Relaxed structures: R-3m PtCoO2(01-12) on Cmce LaOS(110)

5 cells of PtCoO2(01-12) on 2 of LaOS(110), with [01-1-1] along [001]; the film is strained by +2.7% and −3.8% in the plane and +1.1% along its normal. The learned potential PET-MAD placed the film on the substrate, for up to three pairs of terminations. DFT then relaxed up to 6 Å on each side of the interface, with the rest of the substrate held and the rest of the film rigid, and the same atoms of each slab alone.

The interface (25 Co, 28 La, 78 O, 25 Pt and 28 S atoms), relaxed in r2SCAN+rVV10:
184
Lattice="5.9226 0 0 0 14.46 0 0 0 44.8" pbc="T T F"
S 3.828 0.259 7.295
S 3.828 7.489 7.295
La 0.01 5.305 7.632
La 0.01 12.535 7.632
O 4.545 3.823 8.289
O 4.545 11.053 8.289
O 1.356 3.751 8.357
O 1.356 10.981 8.357
S 2.324 7.078 8.722
S 2.324 14.308 8.722
La 5.885 2.023 9.059
La 5.885 9.253 9.059
La 2.954 4.139 9.97
La 2.954 11.369 9.97
S 5.21 6.43 10.223
S 5.21 13.66 10.223
O 4.437 2.459 10.847
O 4.437 9.689 10.847
O 1.469 2.421 10.917
O 1.469 9.651 10.917
S 0.779 5.774 11.561
S 0.779 13.004 11.561
La 2.952 0.782 11.745
La 2.952 8.011 11.745
La 0 2.924 12.702
La 0 10.154 12.702
S 3.702 5.163 12.898
S 3.702 12.393 12.898
O 4.442 1.258 13.542
O 4.442 8.488 13.542
O 1.481 1.231 13.602
O 1.481 8.461 13.602
S 2.221 4.556 14.246
S 2.221 11.787 14.246
La 0 6.795 14.442
La 0 14.025 14.442
La 2.961 1.709 15.405
La 2.961 8.939 15.405
S 5.182 3.948 15.601
S 5.182 11.178 15.601
O 4.442 0.043 16.246
O 4.442 7.273 16.246
O 1.481 0.016 16.305
O 1.481 7.246 16.305
S 0.741 3.342 16.95
S 0.741 10.572 16.95
La 2.961 5.58 17.145
La 2.961 12.81 17.145
La 0 0.494 18.109
La 0 7.724 18.109
S 3.702 2.733 18.304
S 3.702 9.963 18.304
O 4.442 6.058 18.949
O 4.442 13.288 18.949
O 1.481 6.032 19.008
O 1.481 13.261 19.008
S 2.221 2.127 19.653
S 2.221 9.357 19.653
La 0 4.365 19.848
La 0 11.595 19.848
La 2.968 6.572 20.802
La 2.954 13.658 20.802
S 5.204 8.765 20.952
S 5.245 1.389 21.315
O 1.42 4.905 21.643
O 4.421 4.876 21.594
O 1.49 12.027 21.701
O 4.462 12.134 21.712
S 0.822 8.103 22.215
La 2.854 3.275 22.507
S 0.9 0.726 22.557
La 3.012 10.284 22.623
La 5.797 5.375 23.438
La 0.062 12.332 23.595
S 3.512 7.464 23.846
O 1.276 3.634 24.106
O 4.397 3.624 24.134
O 4.645 10.628 24.215
O 1.452 10.685 24.27
La 5.827 2.184 24.917
La 0.082 9.005 24.896
S 3.663 14.249 25.414
S 1.683 14.176 25.931
S 2.205 5.626 26.074
O 5.369 4.092 26.98
O 5.377 7.066 26.958
O 5.429 12.684 27.04
O 5.425 1.291 27.15
O 5.407 9.877 27.114
Co 4.277 5.581 27.55
Co 4.398 14.214 27.553
Co 4.346 2.706 27.686
Pt 1.344 4.108 27.661
Pt 1.348 7.093 27.658
Co 4.35 8.443 27.666
Pt 1.365 9.867 27.745
Co 4.38 11.324 27.652
Pt 1.367 12.656 27.683
Pt 1.382 1.297 27.751
O 3.292 1.219 28.206
O 3.251 4.129 28.225
O 3.254 7.033 28.23
O 3.262 9.886 28.222
O 3.291 12.767 28.178
O 4.889 5.567 29.412
O 4.874 11.338 29.45
O 4.89 14.224 29.435
O 4.883 2.679 29.465
O 4.875 8.444 29.465
Co 3.816 1.212 30.005
Pt 0.844 2.684 29.992
Co 3.805 4.127 30.009
Pt 0.824 5.559 30.044
Co 3.8 7 30.011
Pt 0.828 8.431 30.022
Co 3.797 9.894 30.016
Pt 0.833 11.351 30.016
Co 3.805 12.793 29.995
Pt 0.834 14.231 30.054
O 2.729 2.671 30.566
O 2.721 5.559 30.58
O 2.716 8.444 30.579
O 2.72 11.345 30.573
O 2.729 14.235 30.574
O 4.339 1.22 31.823
O 4.34 4.114 31.823
O 4.339 7.002 31.823
O 4.338 9.897 31.827
O 4.338 12.789 31.817
Pt 0.298 1.22 32.382
Co 3.26 2.666 32.383
Pt 0.298 4.112 32.382
Co 3.26 5.558 32.383
Pt 0.298 7.004 32.382
Co 3.26 8.45 32.383
Pt 0.298 9.896 32.382
Co 3.26 11.342 32.383
Pt 0.298 12.788 32.382
Co 3.26 14.234 32.383
O 2.185 1.22 32.933
O 2.185 4.112 32.933
O 2.185 7.004 32.933
O 2.185 9.896 32.933
O 2.185 12.788 32.933
O 3.803 2.665 34.179
O 3.803 5.557 34.179
O 3.803 8.449 34.179
O 3.803 11.341 34.179
O 3.803 14.233 34.179
Co 2.734 1.219 34.749
Pt 5.693 2.665 34.709
Co 2.734 4.111 34.749
Pt 5.693 5.557 34.709
Co 2.734 7.003 34.749
Pt 5.693 8.449 34.709
Co 2.734 9.895 34.749
Pt 5.693 11.341 34.709
Co 2.734 12.787 34.749
Pt 5.693 14.233 34.709
O 1.657 2.665 35.29
O 1.657 5.557 35.29
O 1.657 8.449 35.29
O 1.657 11.341 35.29
O 1.657 14.233 35.29
O 3.266 1.217 36.565
O 3.266 4.109 36.565
O 3.266 7.001 36.565
O 3.266 9.893 36.565
O 3.266 12.785 36.565
Pt 5.191 1.22 37.024
Pt 5.191 4.112 37.024
Pt 5.191 7.004 37.024
Pt 5.191 9.896 37.024
Pt 5.191 12.788 37.024
Co 2.12 2.661 37.085
Co 2.12 5.553 37.085
Co 2.12 8.445 37.085
Co 2.12 11.337 37.085
Co 2.12 14.229 37.085
O 1.107 1.215 37.645
O 1.107 4.107 37.645
O 1.107 6.999 37.645
O 1.107 9.891 37.645
O 1.107 12.783 37.645

The strained slab of R-3m PtCoO2(01-12) alone (25 Co, 50 O and 25 Pt atoms), relaxed in r2SCAN+rVV10:
100
Lattice="5.9226 0 0 0 14.46 0 0 0 24" pbc="T T F"
O 5.53 1.237 6.722
O 5.53 4.129 6.722
O 5.53 7.021 6.722
O 5.53 9.913 6.723
O 5.53 12.805 6.722
Pt 1.448 1.237 7.348
Co 4.516 2.683 7.281
Pt 1.448 4.129 7.348
Co 4.516 5.575 7.281
Pt 1.448 7.021 7.348
Co 4.516 8.467 7.281
Pt 1.448 9.913 7.348
Co 4.516 11.359 7.281
Pt 1.448 12.805 7.348
Co 4.516 14.251 7.281
O 3.374 1.237 7.817
O 3.374 4.129 7.816
O 3.374 7.021 7.817
O 3.374 9.913 7.817
O 3.374 12.805 7.817
O 4.968 2.683 9.09
O 4.968 5.575 9.09
O 4.968 8.467 9.09
O 4.968 11.359 9.09
O 4.968 14.251 9.09
Co 3.888 1.236 9.624
Co 3.888 4.129 9.624
Co 3.888 7.021 9.624
Co 3.888 9.913 9.624
Co 3.888 12.805 9.624
Pt 0.924 2.682 9.66
Pt 0.924 5.574 9.66
Pt 0.924 8.466 9.66
Pt 0.924 11.358 9.66
Pt 0.924 14.25 9.66
O 2.81 2.683 10.198
O 2.81 5.574 10.198
O 2.81 8.466 10.198
O 2.81 11.358 10.198
O 2.81 14.251 10.198
O 4.429 1.236 11.446
O 4.429 4.128 11.446
O 4.429 7.02 11.446
O 4.429 9.912 11.446
O 4.429 12.804 11.446
Pt 0.391 1.236 12.001
Co 3.353 2.682 12.002
Pt 0.391 4.128 12.001
Co 3.353 5.574 12.002
Pt 0.391 7.02 12.001
Co 3.353 8.466 12.002
Pt 0.391 9.912 12.001
Co 3.353 11.358 12.002
Pt 0.391 12.804 12.001
Co 3.353 14.25 12.002
O 2.277 1.236 12.552
O 2.277 4.128 12.552
O 2.277 7.02 12.552
O 2.277 9.912 12.552
O 2.277 12.804 12.552
O 3.896 2.681 13.798
O 3.896 5.573 13.798
O 3.896 8.465 13.798
O 3.896 11.357 13.798
O 3.896 14.249 13.798
Pt 5.786 2.681 14.328
Pt 5.786 5.573 14.328
Pt 5.786 8.465 14.328
Pt 5.786 11.357 14.328
Pt 5.786 14.249 14.328
Co 2.827 1.234 14.368
Co 2.827 4.126 14.368
Co 2.827 7.018 14.368
Co 2.827 9.91 14.368
Co 2.827 12.802 14.368
O 1.75 2.681 14.909
O 1.75 5.573 14.909
O 1.75 8.465 14.909
O 1.75 11.357 14.909
O 1.75 14.249 14.909
O 3.359 1.233 16.184
O 3.359 4.125 16.184
O 3.359 7.017 16.184
O 3.359 9.909 16.184
O 3.359 12.801 16.184
Pt 5.284 1.236 16.644
Pt 5.284 4.128 16.644
Pt 5.284 7.02 16.644
Pt 5.284 9.912 16.644
Pt 5.284 12.804 16.644
Co 2.213 2.677 16.704
Co 2.213 5.569 16.704
Co 2.213 8.461 16.704
Co 2.213 11.353 16.704
Co 2.213 14.245 16.704
O 1.2 1.231 17.265
O 1.2 4.123 17.265
O 1.2 7.015 17.265
O 1.2 9.907 17.265
O 1.2 12.799 17.265
